Relaxed structures from a DFT study of a Si vacancy near the interface of SiO2 on 4H-SiC(11-20)

They can include metastable forms and reference structures, such as a clean host or a free molecule. Learned potentials proposed many of the starting structures, and made any amorphous part.

A periodic cell (C80H4O57Si105, charge -1, net moment 3 μB), relaxed in r2SCAN:
246
Lattice="10.6618 0 0 0 10.0772 0 0.455 0.5969 26.1351" pbc="T T T"
C 8.12 2.089 0.527
C 6.44 9.491 0.538
C 2.846 2.065 0.603
Si 2.849 0.143 0.656
Si 8.138 0.18 0.698
Si 4.592 5.169 0.738
C 4.576 7.058 0.675
C 10.082 7.201 0.73
Si 6.369 7.603 0.654
Si 1.041 2.618 0.788
Si 6.341 2.679 0.799
C 0.951 4.514 0.79
C 6.349 4.556 0.835
Si 9.936 5.334 0.796
C 1.128 9.5 0.769
Si 1.204 7.655 0.894
Si 5.556 0.054 2.148
Si 0.158 0.156 2.239
Si 3.726 2.651 2.203
Si 9.029 2.704 2.154
C 7.304 7.069 2.195
Si 9.067 7.754 2.223
C 3.717 9.607 2.224
C 9.051 9.631 2.199
C 0.136 2.041 2.275
C 5.473 1.979 2.28
C 3.704 4.54 2.255
C 9.042 4.599 2.281
Si 1.933 5.156 2.3
Si 7.255 5.189 2.332
Si 3.751 7.71 2.274
C 2.007 7.025 2.381
Si 8.042 0.123 3.7
C 8.144 2.058 3.729
Si 6.419 7.852 3.7
Si 2.886 0.183 3.782
C 2.806 2.066 3.755
Si 6.346 2.569 3.82
Si 1.022 2.68 3.804
C 6.343 4.507 3.845
C 1.031 4.566 3.831
Si 4.598 5.198 3.799
Si 9.92 5.214 3.812
C 4.644 7.104 3.792
C 9.933 7.118 3.786
Si 1.06 7.726 3.829
C 1.083 9.613 3.796
Si 0.123 0.175 5.304
C 0.127 2.066 5.334
Si 3.681 2.665 5.317
Si 9.012 2.695 5.28
C 3.702 4.56 5.333
C 9.016 4.588 5.333
Si 1.935 5.22 5.343
Si 7.233 5.216 5.332
C 7.244 7.115 5.299
Si 9.011 7.748 5.305
Si 3.761 7.775 5.314
C 9.002 9.633 5.288
C 5.417 1.864 5.403
C 1.961 7.135 5.358
C 3.862 9.713 5.37
C 5.247 0.322 5.684
C 6.21 9.718 6.73
Si 8.066 0.202 6.78
C 8.114 2.088 6.836
C 9.914 7.123 6.85
Si 6.327 7.782 6.79
Si 2.797 0.192 6.86
C 2.773 2.079 6.86
Si 1.003 2.705 6.865
Si 6.33 2.676 6.87
C 1.019 4.596 6.875
C 6.338 4.57 6.865
Si 4.575 5.215 6.859
Si 9.903 5.229 6.854
C 4.58 7.109 6.857
Si 1.03 7.746 6.865
C 1.017 9.632 6.855
Si 5.427 0.197 8.381
Si 10.758 0.192 8.375
C 5.439 2.084 8.422
C 10.767 2.087 8.412
Si 3.665 2.709 8.386
Si 8.993 2.711 8.379
C 3.677 4.595 8.403
C 9.004 4.603 8.392
Si 1.903 5.228 8.406
Si 7.226 5.236 8.379
C 1.908 7.122 8.408
C 7.223 7.15 8.355
Si 3.684 7.742 8.38
Si 9.005 7.755 8.366
C 3.663 9.63 8.403
C 8.962 9.643 8.353
C 2.767 2.079 9.918
C 8.102 2.088 9.928
Si 6.328 2.713 9.946
C 1.011 4.598 9.95
C 6.347 4.604 9.937
Si 4.57 5.226 9.931
Si 9.897 5.233 9.918
C 4.577 7.118 9.91
C 9.9 7.129 9.917
Si 1.012 7.751 9.928
Si 6.35 7.752 9.904
C 0.981 9.643 9.933
C 6.326 9.639 9.92
Si 2.764 10.262 9.924
Si 8.1 10.269 9.906
Si 0.993 2.71 9.952
Si 3.649 2.701 11.444
C 7.263 7.128 11.442
Si 3.687 7.734 11.432
C 5.427 2.09 11.494
C 10.755 2.102 11.522
Si 8.985 2.713 11.463
C 3.679 4.584 11.472
C 9.018 4.602 11.46
Si 1.912 5.231 11.48
Si 7.241 5.232 11.464
C 1.91 7.126 11.465
Si 9.033 7.758 11.454
C 3.656 9.625 11.467
C 8.985 9.645 11.453
Si 5.423 10.274 11.456
Si 10.76 10.279 11.476
C 2.718 2.056 12.929
C 4.632 7.058 12.909
C 8.067 2.069 13.002
Si 6.313 2.71 13.046
C 6.362 4.593 13.026
Si 4.581 5.181 13.011
Si 9.932 5.253 12.973
C 9.936 7.136 13.006
Si 1.056 7.765 13.014
Si 6.367 7.761 12.953
C 0.979 9.641 13.018
C 6.287 9.651 12.993
Si 8.066 10.249 12.986
Si 2.746 10.253 12.998
Si 1 2.745 13.071
C 1.064 4.643 13.059
Si 8.956 2.751 14.45
Si 3.842 7.701 14.405
Si 3.55 2.615 14.451
C 9.02 4.632 14.485
Si 7.269 5.322 14.501
C 2.059 7.227 14.538
C 7.245 7.182 14.504
Si 9.004 7.723 14.529
C 3.704 9.543 14.49
C 8.97 9.579 14.472
Si 10.68 10.235 14.522
C 5.339 2.061 14.576
C 10.7 2.056 14.6
C 3.708 4.52 14.603
Si 1.974 5.347 14.606
Si 5.432 10.242 14.586
H 8.475 9.955 15.375
H 2.856 2.104 15.648
O 4.744 7.284 15.745
O 0.943 5.075 15.837
O 3.043 9.498 15.819
O 6.183 9.487 15.845
O 5.455 2.713 15.893
O 6.42 5.029 15.868
Si 9.997 5.334 15.921
O 9.684 6.945 15.859
O 0.542 9.479 15.876
O 0.315 2.448 16.012
O 8.427 2.363 15.974
Si 4.973 4.305 16.001
Si 6.282 7.839 15.978
Si 1.769 8.422 15.967
Si 9.658 2.826 16.956
O 9.58 4.448 17.229
O 1.664 7.608 17.349
O 4.35 4.632 17.443
O 6.935 7.505 17.431
O 9.647 2.087 18.357
Si 1.76 7.796 18.948
Si 7.18 8.131 18.922
Si 4.563 4.275 18.997
O 8.635 8.864 18.97
O 3.344 8.033 19.198
O 5.883 9.078 19.162
O 4.005 2.806 19.282
O 6.135 4.304 19.349
O 0.665 8.931 19.34
O 3.712 10.427 19.63
O 1.429 6.481 19.843
Si 9.312 2.109 19.936
O 3.768 5.312 19.92
Si 4.427 9.026 19.863
Si 9.867 9.201 19.997
O 7.207 7.081 20.141
O 7.76 2.435 20.199
Si 3.31 1.745 20.254
O 1.719 1.998 20.256
O 9.704 0.652 20.462
Si 6.877 3.698 20.661
O 10.174 3.2 20.751
Si 2.483 5.704 20.813
Si 0.999 2.977 21.326
O 7.757 4.868 21.319
O 1.749 4.405 21.409
O 9.789 8.373 21.37
O 4.606 8.643 21.419
Si 7.2 6.354 21.591
O 3.735 1.787 21.807
O 5.784 3.292 21.755
O 3.039 6.611 22.037
O 5.683 6.363 22.166
Si 4.433 7.368 22.404
Si 5.025 2.211 22.67
O 8.152 7.001 22.717
O 1.03 2.29 22.798
Si 9.045 8.344 22.804
O 5.967 0.94 22.904
O 8.06 9.591 23.052
Si 7.245 0.653 23.865
O 8.121 2.021 23.909
O 4.439 7.893 23.921
O 10.179 8.269 23.957
O 4.564 2.862 24.059
O 10.07 3.762 24.064
Si 0.884 3.117 24.185
O 2.261 3.992 24.345
O 7.611 4.536 24.442
Si 8.67 3.285 24.766
Si 3.669 3.64 25.148
O 6.513 10.396 25.283
O 7.446 7.372 25.446
Si 3.999 8.339 25.406
Si 10.342 8.967 25.407
O 4.344 5.074 25.54
Si 7.777 5.759 25.529
O 1.01 9.94 25.537
O 3.913 9.977 25.508
O 9.192 10.107 25.493
O 0.785 2.434 25.651
O 9.389 5.622 25.697
O 2.507 7.728 25.709
H 6.027 2.832 25.77
H 1.934 5.509 26.056

A periodic cell (C80H4O57Si105, charge +1, net moment 1 μB), relaxed in r2SCAN:
246
Lattice="10.6618 0 0 0 10.0772 0 0.455 0.5969 26.1351" pbc="T T T"
C 8.128 2.084 0.514
Si 2.845 0.142 0.628
C 2.851 2.056 0.598
Si 6.366 7.583 0.629
C 6.465 9.476 0.561
Si 8.163 0.187 0.677
Si 4.591 5.159 0.718
C 4.576 7.051 0.661
C 10.082 7.194 0.727
Si 1.042 2.613 0.764
Si 6.358 2.682 0.775
C 0.956 4.508 0.78
C 6.354 4.556 0.819
Si 9.942 5.324 0.777
C 1.126 9.487 0.767
Si 1.206 7.641 0.887
Si 5.492 0.095 2.084
Si 9.035 2.704 2.121
Si 0.18 0.16 2.231
Si 3.714 2.643 2.199
C 3.71 4.533 2.247
C 7.302 7.073 2.195
Si 3.739 7.688 2.247
Si 9.088 7.738 2.215
C 3.731 9.588 2.228
C 9.052 9.627 2.203
C 0.135 2.04 2.264
C 5.49 1.967 2.277
C 9.043 4.594 2.271
Si 1.93 5.144 2.291
Si 7.26 5.165 2.316
C 2.008 7.015 2.377
Si 8.203 0.182 3.712
C 8.125 2.045 3.717
Si 6.408 7.693 3.702
Si 2.889 0.186 3.796
C 2.806 2.064 3.75
Si 6.328 2.575 3.836
Si 1.02 2.681 3.8
C 6.344 4.507 3.834
C 1.032 4.563 3.824
Si 4.592 5.181 3.794
Si 9.924 5.207 3.807
C 4.64 7.123 3.778
C 9.937 7.113 3.78
Si 1.068 7.719 3.828
C 1.086 9.611 3.786
Si 0.139 0.182 5.306
C 0.119 2.068 5.325
Si 3.673 2.669 5.323
Si 9.008 2.697 5.304
C 3.7 4.57 5.325
C 9.01 4.591 5.323
Si 1.929 5.22 5.348
Si 7.228 5.205 5.334
C 7.241 7.149 5.283
Si 9.03 7.734 5.308
Si 3.751 7.786 5.333
C 8.977 9.623 5.279
C 5.414 1.872 5.4
C 1.961 7.136 5.353
C 3.862 9.716 5.367
C 5.252 0.323 5.678
C 6.202 9.727 6.733
Si 8.05 0.211 6.807
C 8.107 2.093 6.835
C 9.906 7.124 6.844
Si 6.313 7.798 6.815
C 1.003 9.633 6.848
Si 2.79 0.2 6.869
C 2.768 2.086 6.855
Si 0.998 2.71 6.875
Si 6.323 2.684 6.882
C 1.014 4.6 6.869
C 6.336 4.585 6.858
Si 4.568 5.223 6.868
Si 9.901 5.228 6.865
C 4.576 7.116 6.854
Si 1.027 7.746 6.872
C 7.219 7.156 8.349
C 8.956 9.647 8.348
Si 5.416 0.208 8.398
Si 10.752 0.199 8.387
C 5.433 2.095 8.419
C 10.762 2.093 8.408
Si 3.658 2.716 8.398
Si 8.99 2.718 8.395
C 3.672 4.602 8.398
C 8.999 4.609 8.389
Si 1.897 5.232 8.416
Si 7.223 5.242 8.393
C 1.901 7.127 8.404
Si 3.675 7.749 8.393
Si 9 7.759 8.378
C 3.653 9.637 8.4
C 2.762 2.085 9.916
C 8.097 2.094 9.927
C 1.006 4.604 9.947
C 6.342 4.611 9.934
Si 4.564 5.233 9.941
Si 9.893 5.239 9.93
C 4.57 7.125 9.908
C 9.893 7.135 9.913
Si 1.005 7.757 9.938
Si 6.342 7.758 9.915
C 0.974 9.649 9.93
C 6.319 9.645 9.918
Si 2.756 10.27 9.937
Si 8.093 10.276 9.918
Si 0.989 2.716 9.963
Si 6.323 2.721 9.957
C 7.256 7.134 11.439
Si 3.679 7.741 11.442
C 5.422 2.096 11.492
C 10.75 2.107 11.519
Si 3.645 2.708 11.453
Si 8.981 2.72 11.474
C 3.674 4.59 11.471
C 9.012 4.608 11.46
Si 1.907 5.237 11.49
Si 7.236 5.238 11.474
C 1.903 7.132 11.463
Si 9.026 7.764 11.463
C 3.649 9.631 11.466
C 8.979 9.65 11.451
Si 5.415 10.281 11.467
Si 10.754 10.286 11.485
C 2.713 2.062 12.929
C 4.626 7.063 12.908
C 8.063 2.075 13.002
C 6.357 4.599 13.025
Si 4.575 5.186 13.021
Si 9.928 5.258 12.982
C 9.929 7.141 13.005
Si 1.049 7.77 13.022
Si 6.36 7.766 12.96
C 0.973 9.647 13.017
C 6.28 9.657 12.994
Si 2.739 10.26 13.007
Si 8.059 10.255 12.994
Si 6.31 2.716 13.054
Si 0.996 2.752 13.078
C 1.059 4.648 13.059
Si 3.835 7.706 14.412
Si 3.546 2.62 14.458
Si 8.952 2.756 14.456
C 9.014 4.636 14.488
Si 7.265 5.327 14.508
C 2.052 7.232 14.538
C 7.239 7.186 14.505
Si 8.997 7.729 14.537
C 3.697 9.548 14.494
C 8.964 9.584 14.473
Si 10.674 10.241 14.528
C 5.335 2.065 14.579
C 10.698 2.061 14.6
C 3.703 4.524 14.605
Si 1.97 5.353 14.614
Si 5.426 10.247 14.595
H 8.468 9.961 15.376
H 2.846 2.103 15.649
O 4.737 7.284 15.745
O 0.937 5.079 15.839
O 3.037 9.5 15.821
O 6.179 9.488 15.847
O 5.448 2.717 15.893
O 6.414 5.032 15.87
Si 9.992 5.337 15.93
O 9.679 6.949 15.859
O 0.536 9.482 15.877
O 8.425 2.363 15.976
O 0.314 2.455 16.006
Si 4.967 4.309 16.008
Si 6.275 7.84 15.983
Si 1.763 8.426 15.974
Si 9.659 2.826 16.958
O 9.575 4.447 17.232
O 6.929 7.499 17.433
O 1.66 7.606 17.351
O 4.344 4.631 17.451
O 9.663 2.078 18.354
Si 7.175 8.129 18.92
Si 4.559 4.254 18.999
Si 1.756 7.779 18.952
O 8.63 8.86 18.966
O 3.344 7.991 19.21
O 5.874 9.074 19.161
O 4.054 2.761 19.266
O 6.126 4.318 19.368
O 0.666 8.918 19.354
O 3.668 10.391 19.637
O 1.413 6.465 19.846
Si 9.31 2.096 19.927
O 3.735 5.252 19.94
Si 4.417 9.006 19.855
Si 9.862 9.194 19.989
Si 3.311 1.731 20.233
O 1.729 2.03 20.235
O 7.757 2.422 20.18
O 7.207 7.086 20.151
O 9.702 0.643 20.467
Si 6.884 3.686 20.653
O 10.159 3.185 20.761
Si 2.46 5.689 20.82
Si 0.991 2.977 21.314
O 7.764 4.852 21.323
O 9.764 8.369 21.37
O 4.614 8.631 21.417
O 1.711 4.414 21.456
Si 7.199 6.336 21.582
O 3.733 1.778 21.795
O 5.82 3.258 21.775
O 3.035 6.599 22.039
O 5.684 6.34 22.172
Si 4.434 7.348 22.38
Si 5.019 2.191 22.655
O 8.145 6.971 22.736
O 1.033 2.267 22.788
Si 9.032 8.317 22.796
O 5.932 0.903 22.951
O 8.039 9.549 23.111
Si 7.224 0.632 23.873
O 8.114 1.991 23.917
O 4.447 7.874 23.912
O 10.179 8.248 23.953
O 4.565 2.842 24.058
O 10.073 3.751 24.06
Si 0.888 3.098 24.16
O 2.253 3.986 24.354
O 7.606 4.516 24.436
Si 8.672 3.27 24.727
Si 3.669 3.632 25.12
O 6.517 10.42 25.339
O 7.461 7.369 25.447
Si 3.994 8.324 25.374
Si 10.357 8.95 25.384
O 4.345 5.062 25.535
Si 7.786 5.75 25.496
O 1.026 9.926 25.537
O 3.917 9.965 25.504
O 9.213 10.094 25.506
O 0.787 2.419 25.639
O 9.393 5.619 25.684
O 2.507 7.716 25.708
H 6.025 2.824 25.765
H 1.935 5.501 26.042

A periodic cell (C80H4O57Si105, charge -1, net moment 1 μB), relaxed in r2SCAN:
246
Lattice="10.6618 0 0 0 10.0772 0 0.455 0.5969 26.1351" pbc="T T T"
C 8.104 2.073 0.527
C 6.367 9.504 0.468
Si 2.789 0.142 0.633
C 2.828 2.065 0.604
Si 6.348 7.614 0.642
Si 8.089 0.163 0.698
Si 4.582 5.17 0.738
C 4.558 7.058 0.672
C 10.075 7.178 0.734
C 1.083 9.492 0.748
Si 1.026 2.615 0.793
Si 6.328 2.668 0.809
C 0.94 4.504 0.798
C 6.338 4.553 0.846
Si 9.922 5.313 0.808
Si 1.192 7.646 0.892
Si 5.435 10.062 2.04
Si 0.135 0.15 2.238
Si 3.721 2.642 2.206
Si 9 2.665 2.163
C 7.298 7.104 2.186
Si 9.066 7.741 2.219
C 3.619 9.605 2.186
C 9.025 9.618 2.203
C 5.464 1.934 2.286
C 0.119 2.034 2.283
C 3.705 4.544 2.262
C 9.021 4.576 2.296
Si 1.927 5.149 2.304
Si 7.243 5.206 2.343
Si 3.737 7.719 2.269
C 1.999 7.016 2.382
C 8.095 1.957 3.748
Si 6.496 8.056 3.652
Si 2.87 0.183 3.775
C 2.799 2.065 3.759
Si 6.324 2.544 3.825
Si 1.015 2.675 3.809
C 6.343 4.5 3.846
C 1.028 4.559 3.836
Si 4.62 5.237 3.796
Si 9.914 5.201 3.816
C 9.93 7.106 3.791
C 4.686 7.185 3.784
Si 1.057 7.718 3.832
C 1.07 9.607 3.799
Si 8.115 10.049 3.806
Si 0.157 0.168 5.33
C 0.124 2.059 5.34
Si 3.68 2.672 5.316
Si 8.996 2.661 5.289
C 3.71 4.576 5.326
C 9.009 4.566 5.333
Si 1.938 5.22 5.344
Si 7.232 5.231 5.327
C 7.25 7.134 5.292
Si 9.026 7.723 5.33
Si 3.774 7.786 5.312
C 5.413 1.866 5.414
C 1.97 7.135 5.358
C 9.072 9.607 5.358
C 3.865 9.718 5.368
C 5.253 0.324 5.689
C 6.22 9.717 6.736
Si 8.083 0.191 6.808
Si 6.34 7.777 6.788
Si 2.814 0.195 6.868
C 2.778 2.083 6.863
C 8.115 2.076 6.852
Si 1.007 2.702 6.871
Si 6.334 2.676 6.876
C 1.026 4.59 6.878
C 6.344 4.572 6.866
Si 4.581 5.22 6.86
Si 9.908 5.21 6.859
C 4.588 7.112 6.859
C 9.931 7.102 6.864
Si 1.044 7.739 6.871
C 1.045 9.627 6.873
Si 5.44 0.195 8.389
C 5.445 2.083 8.428
C 10.774 2.082 8.418
Si 3.671 2.709 8.391
Si 8.999 2.705 8.39
C 3.685 4.594 8.405
C 9.01 4.595 8.399
Si 1.911 5.224 8.41
Si 7.233 5.233 8.383
C 1.921 7.117 8.414
C 7.232 7.147 8.361
Si 3.696 7.741 8.383
Si 9.015 7.744 8.376
C 3.678 9.629 8.41
C 8.976 9.633 8.372
Si 10.773 10.264 8.386
C 2.775 2.076 9.923
C 8.109 2.082 9.938
C 6.355 4.601 9.941
Si 4.578 5.224 9.934
Si 9.905 5.227 9.924
C 4.586 7.116 9.915
C 9.91 7.123 9.926
Si 1.022 7.746 9.934
Si 6.359 7.748 9.909
C 0.993 9.639 9.942
C 6.337 9.636 9.928
Si 2.775 10.259 9.93
Si 8.111 10.263 9.919
Si 1.001 2.706 9.959
Si 6.336 2.71 9.952
C 1.019 4.594 9.954
Si 3.657 2.698 11.448
C 7.272 7.124 11.448
Si 3.696 7.731 11.437
C 5.434 2.087 11.5
C 10.762 2.098 11.529
Si 8.993 2.709 11.471
C 3.687 4.58 11.475
C 9.026 4.598 11.466
Si 1.919 5.227 11.485
Si 7.249 5.228 11.469
C 1.919 7.122 11.471
Si 9.042 7.754 11.462
C 3.665 9.622 11.472
C 8.995 9.64 11.464
Si 5.432 10.271 11.463
Si 10.77 10.275 11.484
C 2.725 2.053 12.934
C 4.641 7.054 12.912
C 8.074 2.066 13.009
C 6.37 4.59 13.03
Si 4.588 5.178 13.014
Si 9.94 5.249 12.978
C 9.944 7.132 13.013
Si 1.064 7.761 13.019
Si 6.376 7.757 12.957
C 0.988 9.638 13.026
C 6.295 9.648 12.999
Si 8.074 10.245 12.996
Si 2.754 10.25 13.003
Si 1.007 2.742 13.078
Si 6.321 2.707 13.052
C 1.071 4.639 13.063
Si 3.849 7.698 14.408
Si 3.557 2.613 14.455
Si 8.962 2.749 14.455
C 9.027 4.628 14.491
Si 7.276 5.319 14.506
C 2.066 7.223 14.541
C 7.252 7.179 14.509
Si 9.012 7.72 14.536
C 3.711 9.54 14.494
C 8.977 9.575 14.481
Si 10.688 10.232 14.529
C 5.346 2.058 14.582
C 10.706 2.052 14.609
C 3.715 4.517 14.604
Si 1.981 5.343 14.61
Si 5.439 10.239 14.59
H 8.483 9.951 15.384
H 2.861 2.103 15.652
O 4.75 7.28 15.748
O 0.95 5.07 15.841
O 3.05 9.495 15.823
O 6.189 9.484 15.849
O 5.459 2.712 15.898
O 6.426 5.025 15.872
Si 10.004 5.329 15.927
O 9.691 6.941 15.865
O 0.55 9.476 15.883
O 0.315 2.442 16.024
O 8.427 2.362 15.977
Si 4.977 4.305 16.002
Si 6.287 7.836 15.98
Si 1.777 8.418 15.969
Si 9.655 2.822 16.964
O 9.585 4.445 17.234
O 1.67 7.601 17.348
O 4.345 4.637 17.439
O 6.936 7.503 17.434
O 9.627 2.084 18.365
Si 1.759 7.797 18.946
Si 7.175 8.135 18.921
Si 4.556 4.275 18.993
O 8.631 8.863 18.971
O 3.341 8.037 19.2
O 5.878 9.085 19.159
O 3.989 2.808 19.271
O 6.13 4.297 19.337
O 0.664 8.935 19.33
O 3.708 10.43 19.636
O 1.424 6.483 19.839
Si 9.296 2.103 19.946
O 3.763 5.312 19.918
Si 4.424 9.03 19.864
Si 9.867 9.198 19.994
O 7.192 7.084 20.138
Si 3.297 1.75 20.249
O 7.745 2.428 20.218
O 1.705 1.997 20.251
O 9.697 0.647 20.467
Si 6.864 3.703 20.658
O 10.16 3.198 20.754
Si 2.476 5.703 20.809
Si 0.988 2.976 21.324
O 7.751 4.871 21.31
O 1.74 4.404 21.402
O 9.802 8.356 21.36
O 4.604 8.642 21.419
Si 7.187 6.354 21.586
O 5.754 3.331 21.749
O 3.718 1.806 21.803
O 3.03 6.611 22.032
O 5.672 6.36 22.164
Si 4.424 7.366 22.402
Si 5.014 2.229 22.656
O 8.138 7.006 22.708
O 5.984 0.969 22.833
O 1.019 2.292 22.797
Si 9.043 8.339 22.786
O 8.075 9.605 23.001
Si 7.246 0.66 23.808
O 8.133 2.019 23.898
O 4.425 7.89 23.918
O 10.156 8.249 23.957
O 4.559 2.85 24.061
O 10.064 3.768 24.07
Si 0.876 3.118 24.185
O 2.255 3.99 24.342
O 7.598 4.527 24.448
Si 8.663 3.281 24.767
Si 3.661 3.635 25.147
O 6.494 10.378 25.198
O 7.427 7.36 25.443
Si 3.981 8.339 25.401
Si 10.307 8.938 25.412
O 4.338 5.067 25.542
Si 7.761 5.75 25.535
O 0.958 9.929 25.526
O 3.878 9.977 25.494
O 9.144 10.062 25.512
O 0.776 2.432 25.65
O 9.373 5.608 25.71
O 2.492 7.722 25.704
H 6.013 2.829 25.777
H 1.917 5.501 26.06

A periodic cell (C80H4O57Si105), relaxed in r2SCAN:
246
Lattice="10.6618 0 0 0 10.0772 0 0.455 0.5969 26.1351" pbc="T T T"
C 8.111 2.062 0.532
C 6.4 9.461 0.511
Si 2.794 0.124 0.631
C 2.835 2.041 0.603
Si 6.343 7.569 0.621
Si 8.105 0.161 0.702
Si 4.576 5.14 0.728
C 4.549 7.03 0.663
C 10.054 7.182 0.734
Si 1.028 2.601 0.781
Si 6.336 2.637 0.812
C 0.935 4.494 0.785
C 6.333 4.522 0.837
Si 9.919 5.312 0.791
C 1.077 9.479 0.76
Si 1.175 7.632 0.887
Si 9.02 2.69 2.147
Si 5.456 10.011 2.093
Si 0.137 0.148 2.247
Si 3.723 2.609 2.207
C 7.286 7.061 2.177
Si 3.703 7.679 2.248
Si 9.05 7.733 2.224
C 3.642 9.572 2.198
C 8.994 9.622 2.243
C 5.488 1.889 2.31
C 0.123 2.03 2.279
C 3.699 4.509 2.251
C 9.029 4.583 2.283
Si 1.918 5.128 2.293
Si 7.243 5.171 2.323
C 1.976 6.996 2.373
Si 6.344 7.886 3.593
Si 2.883 0.175 3.784
Si 8.175 0.173 3.816
C 8.131 2.05 3.752
C 2.802 2.055 3.761
Si 6.327 2.564 3.838
Si 1.017 2.675 3.809
C 6.333 4.503 3.833
C 1.024 4.558 3.831
Si 4.589 5.19 3.788
Si 9.915 5.209 3.811
C 4.617 7.115 3.768
C 9.923 7.114 3.785
Si 1.053 7.715 3.829
C 1.073 9.607 3.799
C 7.214 7.195 5.233
Si 0.15 0.185 5.327
C 0.125 2.074 5.341
Si 3.686 2.665 5.323
Si 9.01 2.713 5.311
C 3.704 4.567 5.327
C 9.003 4.608 5.333
Si 1.934 5.22 5.344
Si 7.216 5.248 5.309
Si 9.013 7.746 5.308
Si 3.763 7.782 5.317
C 9.033 9.632 5.337
C 3.913 9.715 5.343
C 5.434 1.876 5.42
C 1.962 7.138 5.354
C 5.336 0.323 5.649
C 6.222 9.744 6.749
Si 8.081 0.216 6.829
C 9.911 7.131 6.847
Si 6.329 7.809 6.788
Si 2.829 0.202 6.863
C 2.783 2.087 6.861
C 8.122 2.101 6.852
Si 1.011 2.714 6.876
Si 6.34 2.699 6.883
C 1.021 4.604 6.874
C 6.347 4.601 6.855
Si 4.578 5.229 6.86
Si 9.905 5.238 6.862
C 4.585 7.122 6.851
Si 1.036 7.752 6.867
C 1.043 9.639 6.858
C 7.232 7.167 8.343
Si 5.439 0.218 8.4
Si 10.781 0.205 8.389
C 5.449 2.105 8.427
C 10.779 2.099 8.417
Si 3.674 2.723 8.394
Si 9.005 2.726 8.398
C 3.683 4.608 8.4
C 9.011 4.616 8.395
Si 1.909 5.238 8.412
Si 7.234 5.253 8.383
C 1.914 7.133 8.405
Si 3.691 7.754 8.384
Si 9.014 7.767 8.376
C 3.679 9.642 8.405
C 8.984 9.655 8.37
C 2.778 2.091 9.92
C 8.113 2.101 9.936
C 6.357 4.62 9.935
Si 4.578 5.239 9.936
Si 9.907 5.245 9.928
C 4.585 7.131 9.907
C 9.909 7.141 9.918
Si 1.021 7.762 9.935
Si 6.358 7.766 9.905
C 0.996 9.654 9.938
C 6.341 9.653 9.926
Si 2.777 10.275 9.933
Si 8.115 10.283 9.925
Si 1.005 2.722 9.963
Si 6.339 2.729 9.957
C 1.02 4.61 9.951
C 7.272 7.141 11.438
Si 3.696 7.746 11.437
C 5.438 2.103 11.498
C 10.766 2.113 11.526
Si 3.66 2.714 11.451
Si 8.997 2.726 11.475
C 3.689 4.596 11.471
C 9.027 4.614 11.464
Si 1.921 5.243 11.487
Si 7.251 5.245 11.469
C 1.92 7.137 11.466
Si 9.042 7.77 11.462
C 3.668 9.637 11.469
C 8.998 9.656 11.462
Si 5.434 10.287 11.467
Si 10.772 10.291 11.486
C 2.728 2.067 12.931
C 4.642 7.069 12.908
C 8.078 2.081 13.007
C 6.372 4.605 13.026
Si 4.59 5.192 13.016
Si 9.942 5.264 12.981
C 9.945 7.147 13.009
Si 1.065 7.776 13.02
Si 6.376 7.772 12.956
C 0.99 9.652 13.023
C 6.298 9.663 12.998
Si 2.756 10.265 13.005
Si 8.077 10.26 12.998
Si 6.325 2.722 13.053
Si 1.011 2.757 13.079
C 1.073 4.654 13.061
Si 3.85 7.711 14.407
Si 3.561 2.625 14.456
Si 8.966 2.763 14.457
C 9.029 4.642 14.49
Si 7.279 5.332 14.506
C 2.067 7.237 14.538
C 7.254 7.192 14.505
Si 9.013 7.734 14.537
C 3.713 9.553 14.494
C 8.98 9.589 14.479
Si 10.69 10.246 14.53
C 5.35 2.071 14.58
C 10.711 2.066 14.606
C 3.717 4.53 14.603
Si 1.984 5.357 14.612
Si 5.441 10.252 14.594
H 8.486 9.965 15.383
H 2.862 2.112 15.65
O 4.75 7.289 15.743
O 0.952 5.083 15.839
O 3.052 9.505 15.821
O 6.192 9.493 15.849
O 5.461 2.723 15.896
O 6.427 5.038 15.87
Si 10.006 5.342 15.929
O 9.693 6.954 15.863
O 0.553 9.488 15.881
O 8.434 2.372 15.977
O 0.323 2.457 16.017
Si 4.979 4.316 16.004
Si 6.287 7.845 15.979
Si 1.779 8.43 15.971
Si 9.664 2.832 16.963
O 9.589 4.454 17.234
O 1.671 7.608 17.347
O 4.347 4.637 17.443
O 6.935 7.503 17.431
O 9.648 2.086 18.36
Si 1.758 7.781 18.948
Si 7.174 8.126 18.921
Si 4.554 4.257 18.993
O 8.63 8.855 18.972
O 3.342 8.004 19.209
O 5.875 9.072 19.164
O 4.01 2.779 19.261
O 6.125 4.292 19.349
O 0.664 8.917 19.344
O 3.685 10.404 19.631
O 1.417 6.462 19.833
Si 9.302 2.094 19.936
O 3.75 5.275 19.929
Si 4.418 9.012 19.862
Si 9.864 9.189 19.993
O 7.197 7.072 20.139
Si 3.297 1.733 20.237
O 1.709 2.003 20.242
O 7.748 2.413 20.197
O 9.701 0.639 20.464
Si 6.869 3.681 20.653
O 10.155 3.186 20.762
Si 2.465 5.686 20.81
Si 0.986 2.967 21.32
O 7.75 4.849 21.314
O 1.724 4.398 21.426
O 9.781 8.358 21.368
O 4.604 8.633 21.421
Si 7.187 6.334 21.579
O 3.719 1.782 21.794
O 5.781 3.281 21.758
O 3.025 6.599 22.03
O 5.672 6.344 22.164
Si 4.421 7.349 22.388
Si 5.01 2.197 22.653
O 8.139 6.973 22.715
O 1.02 2.268 22.792
Si 9.03 8.314 22.79
O 5.951 0.922 22.889
O 8.045 9.559 23.06
Si 7.223 0.629 23.843
O 8.119 1.982 23.914
O 4.421 7.867 23.914
O 10.154 8.238 23.959
O 4.557 2.828 24.06
O 10.06 3.74 24.073
Si 0.875 3.09 24.176
O 2.248 3.969 24.349
O 7.591 4.493 24.442
Si 8.66 3.252 24.755
Si 3.658 3.612 25.134
O 6.492 10.384 25.27
O 7.417 7.33 25.43
Si 3.968 8.312 25.387
Si 10.315 8.933 25.401
O 4.334 5.043 25.536
Si 7.757 5.718 25.516
O 0.976 9.915 25.531
O 3.878 9.951 25.502
O 9.168 10.069 25.527
O 0.777 2.409 25.648
O 9.368 5.598 25.698
O 2.477 7.706 25.704
H 6.01 2.783 25.793
H 1.917 5.486 26.049
